Relaxed structures: P63/mmc Ru(0001) on I41md TaP(001)

9 cells of Ru(0001) on 5 of TaP(001), with [1-100] along [1-10]; the film is strained by +0.4% and −3.4% in the plane and +0.9% along its normal. The learned potential PET-MAD placed the film on the substrate, for up to three pairs of terminations. DFT then relaxed up to 6 Å on each side of the interface, with the rest of the substrate held and the rest of the film rigid, and the same atoms of each slab alone.

The interface (P25Ru54Ta25), relaxed in r2SCAN+rVV10:
104
Lattice="3.3177 3.3177 0 -9.9531 6.6354 0 0 0 38.4" pbc="T T F"
P -1.655 1.647 6.628
P -4.973 4.965 6.628
P -1.655 4.965 6.628
P -8.29 8.282 6.628
P -4.973 8.282 6.628
Ta -3.311 3.305 7.543
Ta 0.007 3.304 7.543
Ta -6.629 6.622 7.543
Ta -3.311 6.622 7.543
Ta -6.629 9.94 7.543
P 0.003 1.648 9.482
P -6.633 4.966 9.482
P -3.315 4.966 9.482
P 0.003 4.966 9.482
P -6.633 8.284 9.482
Ta -1.658 3.307 10.448
Ta 1.66 3.307 10.448
Ta -8.293 6.625 10.448
Ta -4.976 6.625 10.448
Ta -1.658 6.625 10.448
P 0 0 12.323
P -3.318 3.318 12.323
P 0 3.318 12.323
P -6.635 6.635 12.323
P -3.318 6.635 12.323
Ta -1.659 1.659 13.267
Ta 1.659 1.659 13.267
Ta -4.976 4.976 13.267
Ta -1.659 4.976 13.267
Ta -4.976 8.294 13.267
P -1.655 3.318 15.154
P 1.672 3.321 15.163
P -8.293 6.635 15.164
P -4.971 6.641 15.16
P -1.66 6.635 15.161
Ta 0.01 1.67 16.101
Ta -6.63 4.986 16.104
Ta -3.317 4.971 16.091
Ta 0.005 4.976 16.094
Ta -6.63 8.288 16.109
P -1.629 1.694 18.009
P 1.651 1.661 18.02
P -1.688 4.943 17.997
P -4.954 5.013 18.01
P -4.974 8.292 18.027
Ta -3.366 3.279 18.946
Ta 0.026 3.373 18.946
Ta 3.31 3.32 18.974
Ta -6.636 6.636 18.966
Ta -3.262 6.654 18.959
Ru -0.578 2.326 21.239
Ru -2.439 4.234 21.186
Ru 0.156 4.95 21.233
Ru -6.842 5.267 21.242
Ru -6.139 7.926 21.229
Ru 1.937 3.143 21.265
Ru -5.036 3.486 21.254
Ru -4.325 6.08 21.269
Ru -8.705 7.143 21.256
Ru -3.523 3.136 23.34
Ru -1.7 1.28 23.388
Ru 0.881 2.01 23.379
Ru -0.961 3.865 23.353
Ru -5.384 4.96 23.39
Ru -2.799 5.7 23.364
Ru -7.217 6.818 23.364
Ru -4.651 7.545 23.379
Ru -6.48 9.396 23.368
Ru -0.598 2.388 25.489
Ru 1.991 3.117 25.497
Ru -5.013 3.484 25.498
Ru -2.438 4.225 25.495
Ru 0.136 4.968 25.498
Ru -6.866 5.338 25.495
Ru -4.276 6.066 25.495
Ru -8.703 7.174 25.503
Ru -6.126 7.914 25.501
Ru -1.688 1.283 27.666
Ru 0.892 2.02 27.666
Ru -3.532 3.126 27.666
Ru -0.951 3.863 27.666
Ru -5.375 4.969 27.666
Ru -2.794 5.706 27.666
Ru -7.218 6.812 27.666
Ru -4.638 7.549 27.666
Ru -6.481 9.393 27.666
Ru -0.593 2.377 29.828
Ru 1.987 3.114 29.828
Ru -5.016 3.483 29.828
Ru -2.436 4.22 29.828
Ru 0.144 4.957 29.828
Ru -6.86 5.326 29.828
Ru -4.279 6.063 29.828
Ru -8.703 7.169 29.828
Ru -6.122 7.906 29.828
Ru -1.68 1.289 31.903
Ru 0.9 2.026 31.903
Ru -3.523 3.132 31.903
Ru -0.943 3.869 31.903
Ru -5.367 4.975 31.903
Ru -2.786 5.713 31.903
Ru -7.21 6.819 31.903
Ru -4.629 7.556 31.903
Ru -6.473 9.399 31.903

The strained slab of P63/mmc Ru(0001) alone (Ru54), relaxed in r2SCAN+rVV10:
54
Lattice="3.3177 3.3177 0 -9.9531 6.6354 0 0 0 24" pbc="T T F"
Ru -0.576 2.401 6.688
Ru 2.004 3.138 6.688
Ru -5 3.506 6.688
Ru -2.419 4.244 6.688
Ru 0.161 4.981 6.688
Ru -6.843 5.349 6.688
Ru -4.262 6.087 6.688
Ru -8.686 7.193 6.688
Ru -6.106 7.93 6.688
Ru -1.666 1.309 8.757
Ru 0.915 2.046 8.757
Ru -3.509 3.152 8.757
Ru -0.928 3.89 8.757
Ru -5.352 4.995 8.757
Ru -2.772 5.733 8.757
Ru -7.195 6.839 8.757
Ru -4.615 7.576 8.757
Ru -6.458 9.419 8.757
Ru -0.569 2.407 10.898
Ru 2.011 3.144 10.898
Ru -4.993 3.513 10.898
Ru -2.412 4.25 10.898
Ru 0.168 4.987 10.898
Ru -6.836 5.356 10.898
Ru -4.255 6.093 10.898
Ru -8.679 7.199 10.898
Ru -6.099 7.936 10.898
Ru -1.665 1.308 13.067
Ru 0.915 2.046 13.067
Ru -3.508 3.151 13.067
Ru -0.928 3.889 13.067
Ru -5.351 4.995 13.067
Ru -2.771 5.732 13.067
Ru -7.195 6.838 13.067
Ru -4.614 7.575 13.067
Ru -6.457 9.418 13.067
Ru -0.569 2.402 15.229
Ru 2.011 3.14 15.229
Ru -4.993 3.508 15.229
Ru -2.413 4.245 15.229
Ru 0.168 4.983 15.229
Ru -6.836 5.351 15.229
Ru -4.256 6.089 15.229
Ru -8.679 7.194 15.229
Ru -6.099 7.932 15.229
Ru -1.657 1.315 17.304
Ru 0.924 2.052 17.304
Ru -3.5 3.158 17.304
Ru -0.919 3.895 17.304
Ru -5.343 5.001 17.304
Ru -2.763 5.738 17.304
Ru -7.186 6.844 17.304
Ru -4.606 7.582 17.304
Ru -6.449 9.425 17.304
